Relaxed structures from a DFT study of HCl adsorbed on bare amorphous HfO2

They can include metastable forms and reference structures, such as a clean host or a free molecule. Learned potentials proposed many of the starting structures, and made any amorphous part.

A slab (ClH7Hf28O59), relaxed in r2SCAN+rVV10 with the first 49 atoms held:
95
Lattice="11.0452 0 0 -0.3012 10.8186 0 0 0 28" pbc="T T F"
H 3.936 6.808 5
O 4.146 7.473 5.655
H 0.503 1.544 6.021
H 2.618 3.776 6.006
O 1.034 0.885 6.479
O 1.971 3.436 6.627
H 6.892 8.544 6.691
O 1.544 9.102 6.869
O 9.528 8.735 7.066
Hf 3.057 7.979 7.209
H 4.377 10.627 7.22
O 2.018 6.307 7.3
O 4.565 9.685 7.311
O 6.901 8.257 7.61
Hf -0.088 9.996 7.559
O 10.165 4.413 7.75
Hf 2.333 1.742 7.914
O 4.261 1.958 7.916
Hf 1.026 4.792 7.981
H 6.879 6.044 7.958
O 9.872 0.572 8.287
O 6.962 5.309 8.578
O 7.571 2.533 8.751
Hf 8.725 8.243 8.782
O 1.72 0.124 8.932
Hf 5.617 9.168 9.042
O 1.548 3.061 9.13
Hf 8.717 4.309 9.109
O 3.958 7.954 9.117
Hf 5.618 2.347 9.356
O 9.403 6.454 9.389
O 10.53 9.066 9.431
O 5.564 0.263 9.567
Hf 8.797 1.012 9.78
O 7.66 9.826 9.836
O 0.983 5.385 9.872
O 5.046 4.194 9.951
O 6.887 7.56 9.973
O 9.74 2.813 10.215
Hf 6.206 5.764 10.69
O 1.466 8.172 10.661
Hf 0.733 10.249 10.7
Hf -0.152 6.857 10.828
Hf 0.517 3.438 10.92
O 7.726 4.499 10.956
O 4.279 2.079 11.061
O 6.846 1.814 11.203
Hf 3.387 7.977 11.179
O 5.192 9.052 11.168
O 9.95 0.172 11.289
O 4.135 6.124 11.342
O 0.984 1.497 11.369
O 2.83 10.194 11.495
Hf 5.112 0.281 11.63
O 10.291 5.044 11.588
Hf 3.974 3.952 11.74
Hf 7.381 8.724 11.749
O 9.421 8.079 11.853
O 2.001 4.164 12.203
O 6.747 6.899 12.414
O 5.719 4.436 12.645
O 6.665 10.438 12.58
Hf 7.407 3.091 12.65
O 0.485 9.898 12.775
O 0.491 6.816 12.886
Hf 10.745 1.027 13.021
O -0.081 3.12 13.208
O 3.064 8.142 13.259
O 8.751 1.655 13.402
O 4.452 0.311 13.51
O 3.754 2.969 13.601
Hf 10.314 5.113 13.568
O 8.345 4.692 13.701
Hf 10.241 8.566 13.806
O 7.926 8.667 13.941
Hf 2.348 10.198 13.898
O 1.553 1.248 14.064
Hf 1.877 3.293 14.1
O 6.271 2.462 14.18
Hf 7.538 6.527 14.201
Hf 1.972 6.805 14.277
Hf 7.644 10.776 14.271
O 9.681 10.443 14.45
O 3.355 5.316 14.625
O 9.548 6.767 14.613
Hf 5.054 4.19 14.813
O 0.837 5.012 14.83
O 0.996 8.432 14.937
Hf 4.946 1.087 15.331
O 6.247 5.731 15.364
O 6.643 0.126 15.697
O 3.089 10.675 15.668
O 4.604 2.865 16.187
Cl 1.363 2.789 16.791
H 0.966 4.018 16.83

A slab (ClH7Hf28O59), relaxed in r2SCAN+rVV10 with the first 49 atoms held:
95
Lattice="11.0452 0 0 -0.3012 10.8186 0 0 0 28" pbc="T T F"
H 3.936 6.808 5
O 4.146 7.473 5.655
H 0.503 1.544 6.021
H 2.618 3.776 6.006
O 1.034 0.885 6.479
O 1.971 3.436 6.627
H 6.892 8.544 6.691
O 1.544 9.102 6.869
O 9.528 8.735 7.066
Hf 3.057 7.979 7.209
H 4.377 10.627 7.22
O 2.018 6.307 7.3
O 4.565 9.685 7.311
O 6.901 8.257 7.61
Hf -0.088 9.996 7.559
O 10.165 4.413 7.75
Hf 2.333 1.742 7.914
O 4.261 1.958 7.916
Hf 1.026 4.792 7.981
H 6.879 6.044 7.958
O 9.872 0.572 8.287
O 6.962 5.309 8.578
O 7.571 2.533 8.751
Hf 8.725 8.243 8.782
O 1.72 0.124 8.932
Hf 5.617 9.168 9.042
O 1.548 3.061 9.13
Hf 8.717 4.309 9.109
O 3.958 7.954 9.117
Hf 5.618 2.347 9.356
O 9.403 6.454 9.389
O 10.53 9.066 9.431
O 5.564 0.263 9.567
Hf 8.797 1.012 9.78
O 7.66 9.826 9.836
O 0.983 5.385 9.872
O 5.046 4.194 9.951
O 6.887 7.56 9.973
O 9.74 2.813 10.215
Hf 6.206 5.764 10.69
O 1.466 8.172 10.661
Hf 0.733 10.249 10.7
Hf -0.152 6.857 10.828
Hf 0.517 3.438 10.92
O 7.726 4.499 10.956
O 4.279 2.079 11.061
O 6.846 1.814 11.203
Hf 3.387 7.977 11.179
O 5.192 9.052 11.168
O 10.007 0.162 11.229
O 1.015 1.503 11.378
O 4.171 6.122 11.357
O 2.844 10.17 11.516
O 10.288 5.046 11.595
Hf 5.133 0.275 11.652
Hf 3.997 3.944 11.741
Hf 7.362 8.741 11.793
O 9.414 8.079 11.853
O 2.025 4.15 12.188
O 6.757 6.883 12.425
Hf 7.494 3.141 12.557
O 6.646 10.448 12.639
O 5.747 4.355 12.682
O 0.484 9.89 12.755
O 0.5 6.792 12.89
Hf 10.723 1.022 13
O 8.731 1.633 13.202
O -0.082 3.115 13.153
O 3.046 8.125 13.253
O 4.381 0.385 13.514
O 3.79 2.998 13.608
Hf 10.333 5.102 13.586
O 8.362 4.704 13.682
Hf 10.217 8.554 13.792
Hf 2.299 10.138 13.849
Hf 1.872 3.261 14.04
O 7.923 8.661 13.97
O 1.527 1.257 14.101
Hf 7.551 6.534 14.226
Hf 1.959 6.806 14.306
Hf 7.959 0.027 14.39
O 6.477 2.549 14.376
O 9.684 10.422 14.367
O 3.412 5.418 14.642
O 9.568 6.754 14.623
O 0.893 4.933 14.808
Hf 5.002 4.23 14.868
O 0.988 8.453 14.909
H 7.177 2.478 15.089
Hf 4.766 0.963 15.396
O 6.277 5.702 15.387
O 6.101 10.752 15.58
O 2.994 10.529 15.666
O 4.48 2.832 16.15
Cl 8.742 1.763 16.16

A slab (ClH7Hf28O59), relaxed in r2SCAN+rVV10 with the first 49 atoms held:
95
Lattice="11.0452 0 0 -0.3012 10.8186 0 0 0 28" pbc="T T F"
H 3.936 6.808 5
O 4.146 7.473 5.655
H 0.503 1.544 6.021
H 2.618 3.776 6.006
O 1.034 0.885 6.479
O 1.971 3.436 6.627
H 6.892 8.544 6.691
O 1.544 9.102 6.869
O 9.528 8.735 7.066
Hf 3.057 7.979 7.209
H 4.377 10.627 7.22
O 2.018 6.307 7.3
O 4.565 9.685 7.311
O 6.901 8.257 7.61
Hf -0.088 9.996 7.559
O 10.165 4.413 7.75
Hf 2.333 1.742 7.914
O 4.261 1.958 7.916
Hf 1.026 4.792 7.981
H 6.879 6.044 7.958
O 9.872 0.572 8.287
O 6.962 5.309 8.578
O 7.571 2.533 8.751
Hf 8.725 8.243 8.782
O 1.72 0.124 8.932
Hf 5.617 9.168 9.042
O 1.548 3.061 9.13
Hf 8.717 4.309 9.109
O 3.958 7.954 9.117
Hf 5.618 2.347 9.356
O 9.403 6.454 9.389
O 10.53 9.066 9.431
O 5.564 0.263 9.567
Hf 8.797 1.012 9.78
O 7.66 9.826 9.836
O 0.983 5.385 9.872
O 5.046 4.194 9.951
O 6.887 7.56 9.973
O 9.74 2.813 10.215
Hf 6.206 5.764 10.69
O 1.466 8.172 10.661
Hf 0.733 10.249 10.7
Hf -0.152 6.857 10.828
Hf 0.517 3.438 10.92
O 7.726 4.499 10.956
O 4.279 2.079 11.061
O 6.846 1.814 11.203
Hf 3.387 7.977 11.179
O 5.192 9.052 11.168
O 9.965 0.188 11.286
O 4.162 6.125 11.344
O 1.015 1.502 11.378
O 2.821 10.171 11.483
Hf 5.101 0.284 11.628
O 10.282 5.046 11.59
Hf 3.963 3.948 11.716
O 9.441 8.09 11.795
Hf 7.37 8.716 11.757
O 1.999 4.182 12.18
O 6.762 6.902 12.492
O 6.637 10.467 12.586
Hf 7.391 3.114 12.664
O 5.697 4.367 12.661
O 0.475 9.919 12.774
O 0.471 6.822 12.889
Hf 10.772 1.053 13.022
O -0.079 3.131 13.172
O 3.04 8.108 13.263
O 8.764 1.679 13.37
O 4.402 0.232 13.506
O 3.736 2.887 13.526
Hf 10.249 5.112 13.571
O 8.312 4.686 13.752
Hf 10.19 8.586 13.752
O 8.007 8.79 13.787
Hf 2.29 10.112 13.903
Hf 1.876 3.33 14.05
O 1.531 1.277 14.132
Hf 7.959 0.031 14.221
O 6.288 2.304 14.22
Hf 1.914 6.786 14.286
Hf 7.479 6.633 14.389
O 9.662 10.499 14.435
O 3.311 5.252 14.518
O 9.522 6.803 14.565
Hf 4.989 4.126 14.767
O 0.809 4.978 14.818
O 0.994 8.467 14.903
Hf 4.782 1.073 15.291
O 6.24 5.494 15.338
O 3.052 10.593 15.68
O 6.567 0.056 15.785
O 4.335 2.809 16.107
H 6.302 9.995 16.237
Cl 7.12 8.082 16.462

A slab (ClH7Hf28O59), relaxed in r2SCAN+rVV10 with the first 49 atoms held:
95
Lattice="11.0452 0 0 -0.3012 10.8186 0 0 0 28" pbc="T T F"
H 3.936 6.808 5
O 4.146 7.473 5.655
H 0.503 1.544 6.021
H 2.618 3.776 6.006
O 1.034 0.885 6.479
O 1.971 3.436 6.627
H 6.892 8.544 6.691
O 1.544 9.102 6.869
O 9.528 8.735 7.066
Hf 3.057 7.979 7.209
H 4.377 10.627 7.22
O 2.018 6.307 7.3
O 4.565 9.685 7.311
O 6.901 8.257 7.61
Hf -0.088 9.996 7.559
O 10.165 4.413 7.75
Hf 2.333 1.742 7.914
O 4.261 1.958 7.916
Hf 1.026 4.792 7.981
H 6.879 6.044 7.958
O 9.872 0.572 8.287
O 6.962 5.309 8.578
O 7.571 2.533 8.751
Hf 8.725 8.243 8.782
O 1.72 0.124 8.932
Hf 5.617 9.168 9.042
O 1.548 3.061 9.13
Hf 8.717 4.309 9.109
O 3.958 7.954 9.117
Hf 5.618 2.347 9.356
O 9.403 6.454 9.389
O 10.53 9.066 9.431
O 5.564 0.263 9.567
Hf 8.797 1.012 9.78
O 7.66 9.826 9.836
O 0.983 5.385 9.872
O 5.046 4.194 9.951
O 6.887 7.56 9.973
O 9.74 2.813 10.215
Hf 6.206 5.764 10.69
O 1.466 8.172 10.661
Hf 0.733 10.249 10.7
Hf -0.152 6.857 10.828
Hf 0.517 3.438 10.92
O 7.726 4.499 10.956
O 4.279 2.079 11.061
O 6.846 1.814 11.203
Hf 3.387 7.977 11.179
O 5.192 9.052 11.168
O 9.938 0.187 11.29
O 4.167 6.136 11.312
O 0.988 1.489 11.372
Hf 5.139 0.293 11.645
O 10.32 5.053 11.617
O 2.808 10.187 11.552
Hf 7.391 8.72 11.749
Hf 4.01 3.964 11.756
O 9.421 8.085 11.841
O 2.036 4.078 12.141
O 6.774 6.893 12.413
Hf 7.468 3.13 12.622
O 5.772 4.436 12.631
O 6.678 10.446 12.579
O 0.467 9.93 12.724
Hf 10.748 1.047 13.025
O 0.489 6.843 12.954
O -0.059 3.128 13.19
O 3.067 8.122 13.257
O 8.746 1.66 13.404
O 4.453 0.215 13.538
O 3.831 2.84 13.573
Hf 10.4 5.156 13.608
O 8.406 4.719 13.685
Hf 10.277 8.554 13.803
Hf 2.282 10.082 13.766
O 7.929 8.665 13.946
Hf 1.94 3.277 14.012
O 1.551 1.243 14.109
O 3.426 5.257 14.141
O 6.317 2.563 14.214
Hf 7.585 6.539 14.2
Hf 7.669 10.766 14.269
O 9.696 10.45 14.434
Hf 2.101 6.79 14.474
O 9.585 6.785 14.669
Hf 5.073 4.268 14.752
O 0.966 4.942 14.827
O 1.031 8.641 14.818
Hf 4.992 1.248 15.189
O 6.263 5.763 15.345
O 6.641 0.256 15.652
O 3.131 10.635 15.689
O 4.47 2.946 16.103
H 2.714 10.349 16.506
Cl 2.962 7.089 16.679
